Relaxed structures from a DFT study of interstitial H near the interface of amorphous Al2O3 on amorphous InGaZnO4

They can include metastable forms and reference structures, such as a clean host or a free molecule. Learned potentials proposed many of the starting structures, and made any amorphous part.

A periodic cell (Al52Ga20HIn20O158Zn20, charge +1), relaxed in r2SCAN:
271
Lattice="11 0 0 0 11 0 0 0 25.6374" pbc="T T T"
O 7.577 9.484 0.22
O 0.281 9.915 0.236
Ga 8.299 3.755 0.321
In 2.574 3.949 0.508
Zn 6.954 0.257 0.686
Zn 3.556 0.543 0.69
O 5.703 7.186 0.658
Ga 5.693 5.301 1.083
O 8.968 5.332 1.099
In 3.575 7.513 1.086
O 1.389 7.72 1.138
In 9.413 9.086 1.057
O 5.852 3.228 1.179
In 10.951 6.141 1.183
O 3.84 5.386 1.326
O 9.086 2.663 1.611
Zn 10.992 2.889 1.648
O 3.346 9.812 1.598
O 0.411 0.965 1.744
O 3.086 2.203 1.653
Zn 1.467 9.645 1.842
O 0.934 4.467 2.193
O 5.83 0.29 2.353
O 9.647 7.543 2.542
O 8.796 10.601 2.462
Ga 5.802 2.121 2.582
O 6.393 5.555 2.871
Zn 8.446 5.815 2.958
Ga 10.369 0.3 3.092
O 4.291 7.697 3.097
Ga 2.844 2.025 3.45
Zn 8.862 2.878 3.515
O 0.405 9.728 3.502
In 4.272 9.877 3.494
O 1.051 6.711 3.721
O 7.164 2.097 3.833
O 4.597 2.685 3.901
Zn 4.982 4.696 3.975
Ga 1.338 4.868 3.988
Ga 10.738 7.983 3.98
In 7.375 10.921 4.127
O 2.914 0.361 4.172
O 9.359 4.556 4.259
Zn 2.871 7.12 4.286
In 6.029 7.322 4.295
O 1.633 3.003 4.38
O 10.109 1.468 4.489
O 6.027 9.387 4.464
O 3.205 5.188 4.586
O 7.926 6.896 5.005
Zn 1.604 10.192 5.042
O 2.957 8.833 5.145
Ga 5.72 2.428 5.508
O 6.165 4.241 5.541
O 8.764 10.06 5.473
Zn 0.139 2.947 5.683
O 10.656 8.132 5.783
O 6.582 0.891 5.943
O 0.855 4.906 5.921
In 8.283 4.991 5.962
O 5.051 6.827 6.128
In 2.803 4.065 6.412
In 9.766 0.542 6.477
O 4.15 2.349 6.611
In 8.659 8.239 6.587
Zn 0.281 6.535 6.739
O 0.827 10.756 6.737
O 9.743 2.617 7.043
In 3.872 8.287 6.952
Zn 2.746 0.931 7.109
O 1.516 2.534 7.207
Zn 5.66 5.38 7.343
O 4.141 10.391 7.33
O 9.397 6.307 7.39
O 1.738 7.675 7.622
In 6.344 10.822 7.669
O 7.44 4.413 7.791
O 7.032 8.817 7.795
Ga 0.808 9.29 7.888
O 8.433 0.409 8.142
O 4.009 4.521 8.088
In 8.097 2.546 8.512
Ga 4.411 2.699 8.572
O 10.115 9.046 8.63
O 6.079 1.87 8.652
In 0.262 3.045 8.818
Zn 8.534 5.512 9.017
O 3.327 1.161 9.138
O 4.18 8.307 9.074
O 5.941 6.116 9.226
Ga 3.864 10.207 9.237
O 1.94 9.759 9.348
O 10.938 1.135 9.601
O 9.452 3.813 9.649
Zn 2.227 7.594 9.589
In 6.31 8.141 9.644
O 5.689 10.377 9.831
In 9.354 10.91 9.98
Zn 1.642 0.511 10.123
O 1.717 3.87 10.055
Ga 9.99 7.887 10.13
Ga 4.663 5.276 10.227
O 8.316 7.06 10.22
O 4.553 3.408 10.4
O 0.483 6.902 10.397
Zn 6.122 1.262 10.549
O 8.071 1.502 10.59
O 3.178 6.367 10.763
Ga 2.916 2.973 11.223
O 9.741 9.354 11.299
In 1.244 5.303 11.615
O 2.193 1.371 11.722
In 9.214 2.856 11.694
O 3.391 9.354 11.795
O 5.446 5.928 11.938
Zn 7.532 6.256 11.929
Ga 4.222 7.504 11.933
O 5.903 8.47 11.955
O 5.219 1.204 12.229
O 10.961 3.686 12.284
Zn 5.04 10.302 12.33
O 8.106 4.512 12.385
O 2.875 4.142 12.635
O 10.121 1.074 12.769
Ga 0.936 1.256 13.041
Ga 9.791 8.902 13.085
O 8.307 7.703 13.214
Zn 4.441 4.939 13.333
Ga 2.304 9.132 13.298
O 0.558 8.277 13.386
O 3.279 7.358 13.487
Ga 5.95 2.014 13.659
O 0.679 5.596 13.668
O 7.79 2.182 13.78
Ga 6.698 8.408 13.752
O 1.528 10.746 13.918
O 5.863 3.813 14.029
Al 7.754 4.056 14.048
O 6.287 10.17 14.049
Al 0.075 3.998 14.062
O 1.063 2.528 14.338
Al 0.669 7.006 14.624
O 9.477 9.891 14.584
In 9.266 0.997 14.736
H 2.998 3.155 14.727
O 9.448 3.857 14.848
O 7.446 5.568 15.033
O 3.142 9.249 15.083
O 5.732 7.59 15.216
O 4.103 5.687 15.324
Al 3.666 7.523 15.303
O 5.336 1.414 15.358
O 10.221 7.224 15.584
O 3.164 3.368 15.669
O 1.979 6.825 15.749
Al 1.962 10.431 15.654
Al 6.202 10.888 15.655
Al 5.808 5.699 15.82
Al 2.423 5.101 16.044
Al 8.662 6.469 16.006
Al 1.205 2.436 16.131
O 0.741 4.245 16.075
Al 9.834 8.956 16.063
O 7.832 0.291 16.227
O 2.218 1.021 16.3
O 10.453 1.872 16.398
Al 4.708 2.713 16.412
O 8.192 8.21 16.357
O 0.468 9.668 16.37
Al 9.706 3.543 16.673
O 5.728 4.109 16.778
O 5.537 9.731 16.788
Al 6.519 8.197 16.941
O 8.019 2.814 17.238
O 8.91 5.145 17.189
O 3.969 7.66 17.281
O 6.622 6.369 17.384
Al 7.253 4.363 17.638
O 2.73 10.172 17.667
Al 7.888 1.145 17.777
O 2.555 5.179 17.811
Al 4.189 9.306 17.842
O 4.27 1.966 17.916
O 1.501 2.573 18.045
Al 2.62 1.05 18.145
Al 0.982 9.583 18.085
Al 2.744 6.862 18.316
O 10.286 3.495 18.482
O 1.383 7.941 18.544
O 6.462 0.539 18.629
Al 1.157 4.312 18.613
O 10.191 9.094 18.559
Al 10.867 1.798 18.745
O 6.756 8.5 18.714
O 0.871 0.215 18.839
O 9.316 0.816 18.763
O 0.117 5.74 18.848
Al 9.455 5.046 19.221
Al 7.209 6.791 19.165
O 7.475 4.744 19.346
O 8.95 6.831 19.335
Al 10.704 7.431 19.267
Al 5.109 1.521 19.473
O 4.545 9.343 19.623
Al 9.472 10.292 19.663
Al 6.373 9.965 19.795
O 3.336 0.891 19.871
O 3.458 6.728 19.93
O 1.877 4.241 20.321
O 5.987 2.803 20.449
O 5.947 6.388 20.353
O 0.448 1.919 20.483
O 7.983 10.187 20.512
Al 0.978 0.189 20.741
Al 4.839 7.76 20.743
Al 6.149 4.624 20.8
O 2.072 9.755 20.842
O 5.557 0.354 20.87
O 9.79 4.699 20.942
Al 3.762 10.477 20.949
O 0.121 7.468 20.99
Al 2.95 5.472 21.053
O 10.442 10.371 21.089
O 6.196 8.782 21.446
Al 1.311 3.018 21.49
O 4.374 4.568 21.631
Al 6.596 1.658 21.827
Al 0.062 5.785 21.827
Al 1.668 8.17 21.777
O 3.613 8.237 22.007
Al 7.582 9.617 22.142
O 1.833 6.276 22.156
O 8.266 2.342 22.252
O 7.19 4.859 22.303
Al 8.873 4.2 22.394
O 1.009 0.457 22.545
O 2.698 2.455 22.498
O 0.456 3.994 22.649
O 3.869 10.933 22.759
Al 4.144 3.378 22.928
Al 10.603 10.239 22.885
O 6.971 0.101 23.002
O 9.055 9.078 22.991
O 5.612 2.409 23.129
O 9.779 5.947 23.084
Al 2.475 0.856 23.319
O 0.762 8.848 23.274
O 5.023 6.426 23.597
Al 4.145 7.897 23.639
Al 6.58 5.758 23.717
Al 9.275 7.465 23.772
Al 5.345 10.824 23.755
Al 8.715 1.736 23.877
O 10.001 0.535 24.188
O 9.32 3.549 24.203
O 7.577 7.167 24.198
O 5.361 9.115 24.249
Al 0.105 3.941 24.344
O 4.058 3.478 24.693
O 2.828 8.043 24.768
O 2.155 0.54 24.978
Al 5.717 2.649 25.027
Al 1.045 8.39 25.017
O 6.696 4.606 25.1
O 5.199 0.814 25.234
O 7.508 1.956 25.182
O 0.996 5.157 25.227
O 10.266 7.663 25.234
Al 6.56 8.224 25.21
O 0.587 2.579 25.349
Al 0.447 0.746 25.511

A periodic cell (Al52Ga20HIn20O158Zn20, charge +1), relaxed in r2SCAN:
271
Lattice="11 0 0 0 11 0 0 0 25.6374" pbc="T T T"
O 7.601 9.477 0.233
O 0.298 9.911 0.237
Ga 8.311 3.737 0.316
In 2.591 3.951 0.501
O 5.717 7.174 0.642
Zn 6.976 0.247 0.72
Zn 3.589 0.541 0.712
Ga 5.712 5.295 1.075
O 8.987 5.321 1.07
In 3.598 7.516 1.101
O 1.411 7.718 1.139
In 9.436 9.092 1.069
O 5.887 3.232 1.18
In 10.965 6.143 1.17
O 3.859 5.383 1.332
O 9.091 2.66 1.626
O 3.354 9.814 1.616
O 3.104 2.21 1.652
Zn 10.995 2.89 1.651
O 0.41 0.966 1.755
Zn 1.477 9.645 1.849
O 0.936 4.474 2.176
O 5.821 0.295 2.358
O 9.646 7.534 2.536
O 8.791 10.602 2.487
Ga 5.799 2.123 2.58
O 6.414 5.575 2.861
Zn 8.45 5.805 2.919
Ga 10.364 0.316 3.109
O 4.322 7.714 3.104
Ga 2.851 2.04 3.448
Zn 8.853 2.883 3.526
O 0.391 9.731 3.49
In 4.276 9.898 3.513
O 1.066 6.734 3.701
O 7.155 2.1 3.838
O 4.602 2.706 3.89
Zn 4.987 4.723 3.953
Ga 1.335 4.891 3.962
Ga 10.734 7.978 3.975
O 2.907 0.383 4.188
O 9.339 4.575 4.248
In 7.395 10.945 4.18
Zn 2.889 7.137 4.291
In 6.058 7.36 4.301
O 1.628 3.021 4.358
O 10.091 1.472 4.516
O 3.202 5.203 4.547
O 6.028 9.428 4.496
O 7.935 6.955 5.045
Zn 1.582 10.194 5.026
O 2.955 8.856 5.137
Ga 5.732 2.455 5.5
O 6.165 4.271 5.522
Zn 0.104 2.955 5.643
O 8.764 10.099 5.555
O 10.672 8.15 5.771
O 0.827 4.921 5.881
In 8.27 5.037 5.95
O 6.649 0.962 5.998
O 5.03 6.856 6.1
In 2.773 4.074 6.35
In 9.76 0.562 6.581
O 4.13 2.365 6.555
Zn 0.29 6.552 6.723
In 8.689 8.278 6.659
O 0.835 10.782 6.729
In 3.891 8.328 6.945
Zn 2.728 0.958 7.029
O 9.714 2.651 7.052
O 1.481 2.552 7.161
Zn 5.621 5.413 7.321
O 4.152 10.44 7.286
O 9.41 6.309 7.38
O 1.762 7.688 7.604
In 6.367 10.879 7.716
O 7.409 4.467 7.781
O 7.001 8.865 7.823
Ga 0.806 9.293 7.849
O 3.956 4.554 8.012
O 8.444 0.443 8.284
In 8.045 2.6 8.494
Ga 4.365 2.76 8.505
O 10.108 8.979 8.505
O 6.027 1.933 8.615
In 0.238 3.107 8.763
Zn 8.487 5.583 8.991
O 3.276 1.229 9.081
O 4.157 8.396 9.079
O 5.887 6.176 9.181
Ga 3.839 10.298 9.167
O 1.922 9.802 9.325
O 10.889 1.217 9.597
O 9.442 3.904 9.621
Zn 2.202 7.633 9.569
In 6.255 8.196 9.661
O 5.604 10.501 9.874
O 1.666 3.927 10.028
Zn 1.601 0.564 10.051
Ga 9.963 7.945 10.056
O 8.284 7.127 10.192
In 9.282 0.145 10.256
O 4.529 3.467 10.348
Ga 4.675 5.349 10.271
O 0.449 6.954 10.41
Zn 5.969 1.427 10.56
O 7.912 1.718 10.595
O 3.166 6.458 10.762
Ga 2.899 3.018 11.18
O 9.765 9.4 11.258
In 9.161 3.048 11.606
In 1.227 5.348 11.599
O 2.141 1.414 11.669
O 5.473 5.995 11.893
Zn 7.47 6.338 11.898
O 5.78 8.583 11.918
Ga 4.125 7.613 11.964
O 3.233 9.403 12.025
O 5.049 1.357 12.252
O 0.037 3.51 12.306
O 8.176 4.656 12.41
Zn 4.918 10.43 12.351
O 9.905 1.119 12.543
O 2.839 4.244 12.534
Ga 0.726 1.571 12.818
Ga 9.744 8.896 13.033
O 8.218 7.797 13.14
Zn 4.284 5.165 13.365
Ga 2.031 9.437 13.406
O 3.456 7.091 13.547
O 0.519 8.295 13.458
O 0.466 5.611 13.606
Ga 5.717 2.238 13.685
O 7.57 2.299 13.687
Ga 6.601 8.471 13.706
O 1.077 10.94 13.861
Al 7.766 4.117 14.026
O 6.201 10.242 14.006
Al 0.086 3.973 14.104
O 5.801 4.06 14.091
O 1.109 2.531 14.334
In 8.963 1.035 14.531
O 9.436 9.941 14.504
Al 0.602 6.962 14.656
O 9.438 3.686 14.797
O 7.541 5.583 15.032
O 3.114 9.204 14.97
O 5.723 7.614 15.17
O 5.251 1.484 15.349
Al 3.71 7.454 15.309
O 4.162 5.687 15.544
Al 0.678 0.24 15.568
O 10.157 7.228 15.629
Al 6.086 10.934 15.623
Al 5.882 5.507 15.748
O 1.976 6.748 15.69
H 2.956 9.842 15.686
O 3.153 3.417 15.893
Al 9.704 8.961 15.98
O 10.46 1.518 16.082
Al 1.597 2.593 16.074
O 0.65 4.185 16.092
Al 2.536 5.085 16.122
O 7.737 0.268 16.157
Al 8.588 6.48 16.167
O 2.099 0.916 16.308
O 8.125 8.265 16.348
O 0.256 9.745 16.405
Al 4.636 2.719 16.495
Al 9.826 3.449 16.607
O 5.824 3.997 16.822
O 5.459 9.749 16.751
Al 6.433 8.186 16.873
O 8.15 2.692 17.178
O 8.958 5.038 17.177
O 6.721 6.354 17.295
O 3.972 7.682 17.29
Al 7.359 4.194 17.639
Al 7.921 1.046 17.742
O 2.748 10.13 17.785
O 4.266 1.833 17.945
O 2.525 5.201 17.88
Al 4.213 9.305 17.92
O 1.528 2.536 18.054
Al 0.996 9.557 18.057
Al 2.603 0.952 18.171
Al 2.768 6.871 18.349
O 10.318 3.399 18.445
O 1.366 7.891 18.477
O 6.5 0.489 18.643
Al 1.174 4.273 18.649
O 9.361 0.764 18.739
O 6.699 8.471 18.666
O 10.234 9.059 18.658
Al 10.912 1.76 18.842
O 0.881 0.186 18.87
O 0.11 5.676 18.878
Al 7.202 6.767 19.091
Al 9.458 4.992 19.204
O 7.508 4.654 19.326
O 8.944 6.786 19.257
Al 10.713 7.391 19.26
Al 5.112 1.452 19.503
O 4.578 9.31 19.681
Al 9.515 10.266 19.699
Al 6.403 9.923 19.806
O 3.323 0.843 19.946
O 3.473 6.73 19.961
O 1.903 4.212 20.348
O 5.967 6.337 20.297
O 0.483 1.891 20.538
O 5.991 2.759 20.451
O 8.013 10.137 20.515
Al 1.027 0.152 20.776
Al 6.175 4.582 20.779
Al 4.885 7.72 20.77
O 5.591 0.307 20.891
O 9.796 4.661 20.934
O 2.074 9.693 20.858
O 0.136 7.42 20.986
Al 3.768 10.407 20.998
Al 2.975 5.452 21.065
O 10.457 10.397 21.135
Al 1.354 2.995 21.527
O 6.258 8.714 21.459
O 4.402 4.546 21.627
Al 6.616 1.626 21.83
Al 0.08 5.749 21.822
Al 1.679 8.131 21.791
O 3.653 8.245 22.02
O 8.283 2.318 22.248
O 1.858 6.256 22.167
Al 7.619 9.586 22.154
O 7.206 4.839 22.288
Al 8.883 4.172 22.39
O 2.73 2.443 22.536
O 1.064 0.419 22.578
O 0.475 3.982 22.654
O 3.901 10.911 22.792
Al 4.18 3.366 22.936
Al 10.633 10.225 22.914
O 7.009 0.078 23.013
O 9.087 9.06 23.011
O 5.639 2.384 23.135
O 9.798 5.923 23.081
O 0.779 8.815 23.283
Al 2.518 0.843 23.354
O 5.049 6.419 23.564
Al 6.604 5.747 23.703
Al 4.178 7.894 23.651
Al 9.306 7.442 23.778
Al 5.384 10.814 23.775
Al 8.731 1.714 23.877
O 10.027 0.528 24.197
O 9.334 3.53 24.196
O 7.604 7.149 24.2
Al 0.115 3.939 24.347
O 5.398 9.105 24.258
O 4.092 3.479 24.699
O 2.86 8.039 24.779
O 2.18 0.542 25.01
Al 5.746 2.643 25.031
Al 1.071 8.379 25.026
O 6.712 4.591 25.084
O 5.227 0.808 25.248
O 7.532 1.943 25.188
O 1.017 5.156 25.216
O 10.288 7.654 25.244
Al 6.596 8.213 25.215
O 0.6 2.579 25.356
Al 0.467 0.747 25.524

A periodic cell (Al52Ga20HIn20O158Zn20, charge +1), relaxed in r2SCAN:
271
Lattice="11 0 0 0 11 0 0 0 25.6374" pbc="T T T"
O 7.589 9.488 0.221
O 0.287 9.919 0.246
Ga 8.311 3.761 0.318
In 2.585 3.951 0.5
Zn 6.963 0.259 0.69
Zn 3.56 0.539 0.674
O 5.714 7.192 0.663
Ga 5.704 5.306 1.083
O 8.977 5.338 1.102
In 3.584 7.514 1.087
O 1.398 7.721 1.142
In 9.42 9.09 1.06
O 5.863 3.232 1.18
In 10.957 6.147 1.173
O 3.849 5.387 1.327
O 3.093 2.201 1.641
O 9.092 2.671 1.616
Zn 10.997 2.896 1.643
O 3.346 9.816 1.598
O 0.415 0.972 1.746
Zn 1.469 9.643 1.852
O 0.936 4.478 2.188
O 5.83 0.288 2.356
O 8.791 10.608 2.463
Ga 5.797 2.12 2.577
O 9.641 7.55 2.55
O 6.396 5.56 2.877
Zn 8.45 5.819 2.958
Ga 10.365 0.311 3.087
O 4.29 7.7 3.101
Ga 2.841 2.026 3.436
Zn 8.846 2.887 3.512
O 0.394 9.733 3.505
In 4.274 9.882 3.49
O 1.036 6.72 3.732
O 7.154 2.096 3.835
O 4.591 2.691 3.892
Zn 4.976 4.7 3.973
Ga 1.332 4.875 3.981
Ga 10.723 7.992 3.994
In 7.369 10.919 4.13
O 2.912 0.366 4.167
O 9.342 4.558 4.271
Zn 2.858 7.129 4.276
In 6.027 7.322 4.3
O 1.634 3.007 4.367
O 10.097 1.471 4.491
O 6.019 9.387 4.474
O 3.197 5.197 4.582
O 7.92 6.904 5.023
Zn 1.596 10.208 5.035
O 2.944 8.841 5.141
Ga 5.714 2.424 5.498
O 6.155 4.237 5.544
O 8.751 10.056 5.482
Zn 0.113 2.945 5.652
O 10.645 8.133 5.803
O 6.575 0.891 5.947
O 0.834 4.894 5.909
In 8.257 4.992 5.971
O 5.061 6.828 6.142
In 2.782 4.043 6.386
In 9.745 0.547 6.48
O 4.136 2.331 6.593
In 8.643 8.241 6.605
Zn 0.259 6.515 6.737
O 0.797 10.746 6.726
In 3.86 8.287 6.936
O 9.711 2.63 7.034
Zn 2.732 0.92 7.095
O 1.486 2.512 7.175
O 4.135 10.389 7.342
Zn 5.63 5.375 7.369
O 9.378 6.303 7.407
O 1.719 7.653 7.613
In 6.314 10.832 7.678
O 7.41 4.424 7.808
O 7.018 8.833 7.823
Ga 0.768 9.261 7.854
O 8.404 0.416 8.143
O 3.975 4.507 8.06
In 8.074 2.553 8.517
Ga 4.383 2.7 8.547
O 10.083 9.04 8.635
O 6.053 1.869 8.651
In 0.219 3.048 8.772
Zn 8.519 5.509 9.04
O 4.167 8.293 9.043
O 3.299 1.167 9.119
Ga 3.819 10.184 9.249
O 5.91 6.088 9.283
O 1.898 9.761 9.305
O 10.888 1.148 9.58
Zn 2.227 7.577 9.568
In 6.279 8.12 9.64
O 9.431 3.813 9.659
O 5.63 10.381 9.897
O 1.672 3.871 10.006
In 9.322 10.906 9.977
Zn 1.6 0.53 10.053
Ga 9.96 7.895 10.149
O 8.289 7.059 10.25
Ga 4.652 5.259 10.313
O 4.53 3.391 10.392
O 0.466 6.919 10.396
Zn 6.086 1.343 10.557
O 8.046 1.505 10.595
O 3.167 6.383 10.784
Ga 2.863 2.971 11.178
O 9.711 9.364 11.316
In 1.166 5.281 11.577
O 3.346 9.341 11.61
O 2.182 1.348 11.675
In 9.209 2.818 11.718
O 5.4 5.904 12.031
Zn 7.528 6.257 11.984
Ga 4.218 7.463 11.966
O 5.861 8.468 11.984
Zn 5.039 10.303 12.114
O 5.218 1.192 12.246
O 10.972 3.624 12.293
O 8.128 4.512 12.394
O 2.819 4.194 12.534
O 10.152 0.984 12.775
Ga 0.96 1.244 13.02
Ga 2.161 9.12 13.007
Ga 9.735 8.976 13.129
O 8.266 7.768 13.241
O 0.507 8.283 13.343
Zn 4.385 4.758 13.394
O 3.264 7.62 13.529
O 0.606 5.613 13.624
Ga 5.963 1.955 13.704
O 7.817 2.135 13.757
Ga 6.654 8.449 13.783
O 1.698 10.695 13.865
O 5.899 3.769 14.016
Al 0.101 3.98 14.082
Al 7.766 4.025 14.05
O 6.14 10.171 14.136
O 1 2.453 14.351
Al 0.662 7.005 14.61
O 9.548 9.929 14.672
In 9.363 1.071 14.8
O 9.454 3.779 14.842
H 4.165 9.788 14.872
O 7.475 5.57 15.013
O 5.726 7.601 15.238
O 4.141 5.696 15.264
Al 3.709 7.492 15.34
O 3.398 9.365 15.293
O 5.35 1.429 15.414
O 10.247 7.244 15.609
Al 1.992 10.472 15.625
O 2.018 6.839 15.69
Al 6.256 10.938 15.735
O 3.104 3.414 15.822
Al 5.841 5.686 15.811
O 0.706 4.282 16.014
Al 2.467 5.069 16.049
Al 8.677 6.486 16.004
Al 1.446 2.532 16.09
O 7.89 0.322 16.248
Al 9.882 8.967 16.17
O 2.292 1.006 16.309
O 0.599 9.617 16.329
Al 4.621 2.764 16.418
O 8.208 8.223 16.35
O 10.567 1.883 16.494
Al 9.817 3.574 16.67
O 5.758 4.111 16.762
O 5.592 9.741 16.835
Al 6.556 8.2 16.961
O 8.086 2.828 17.245
O 8.948 5.158 17.172
O 3.976 7.657 17.301
O 6.652 6.376 17.37
Al 7.292 4.354 17.619
O 2.791 10.189 17.748
Al 7.923 1.177 17.799
O 2.528 5.234 17.822
O 4.32 1.955 17.942
Al 4.234 9.303 17.874
O 1.572 2.599 18.05
Al 1.062 9.601 18.069
Al 2.672 1.069 18.165
Al 2.756 6.878 18.358
O 10.189 9.112 18.425
O 10.346 3.53 18.486
O 6.505 0.543 18.643
Al 10.909 1.803 18.632
Al 1.185 4.318 18.648
O 1.398 7.963 18.564
O 6.777 8.489 18.731
O 0.889 0.216 18.81
O 9.348 0.831 18.766
O 0.145 5.76 18.87
Al 9.484 5.059 19.211
Al 7.231 6.777 19.166
O 7.498 4.761 19.331
O 8.973 6.852 19.32
Al 10.721 7.445 19.252
Al 5.145 1.526 19.484
Al 9.504 10.296 19.623
O 4.585 9.342 19.651
Al 6.408 9.967 19.804
O 3.36 0.908 19.906
O 3.481 6.739 19.96
O 1.899 4.255 20.346
O 0.474 1.926 20.432
O 5.97 6.39 20.363
O 6.021 2.812 20.459
O 8.027 10.17 20.503
Al 1 0.207 20.706
Al 6.172 4.628 20.806
Al 4.872 7.766 20.768
O 2.096 9.767 20.839
O 5.596 0.358 20.88
O 9.796 4.723 20.938
O 0.134 7.493 20.981
O 10.483 10.342 21.046
Al 3.783 10.483 20.957
Al 2.969 5.48 21.08
Al 1.311 3.007 21.481
O 6.231 8.784 21.469
O 4.396 4.573 21.644
Al 6.624 1.666 21.831
Al 0.072 5.802 21.813
Al 1.686 8.187 21.774
O 3.632 8.252 22.018
Al 7.618 9.626 22.141
O 1.837 6.292 22.163
O 8.291 2.349 22.255
O 7.213 4.862 22.309
Al 8.9 4.206 22.395
O 1.013 0.478 22.517
O 2.703 2.465 22.506
O 0.444 3.983 22.64
O 3.887 10.944 22.763
Al 4.158 3.371 22.928
Al 10.628 10.245 22.857
O 7.005 0.108 23.01
O 9.087 9.087 22.988
O 5.629 2.404 23.133
O 9.8 5.957 23.084
Al 2.48 0.859 23.306
O 0.787 8.867 23.274
O 5.044 6.445 23.599
Al 4.159 7.913 23.648
Al 6.599 5.766 23.717
Al 9.293 7.473 23.771
Al 5.368 10.836 23.752
Al 8.729 1.735 23.88
O 10.022 0.539 24.18
O 9.331 3.556 24.213
O 7.595 7.176 24.2
Al 0.119 3.941 24.339
O 5.372 9.13 24.259
O 4.075 3.481 24.693
O 2.84 8.048 24.775
O 2.156 0.533 24.964
Al 5.731 2.651 25.029
Al 1.057 8.402 25.018
O 6.708 4.614 25.104
O 5.214 0.818 25.238
O 7.522 1.96 25.185
O 1.009 5.158 25.222
O 10.282 7.67 25.234
Al 6.571 8.229 25.21
O 0.601 2.582 25.351
Al 0.454 0.748 25.508
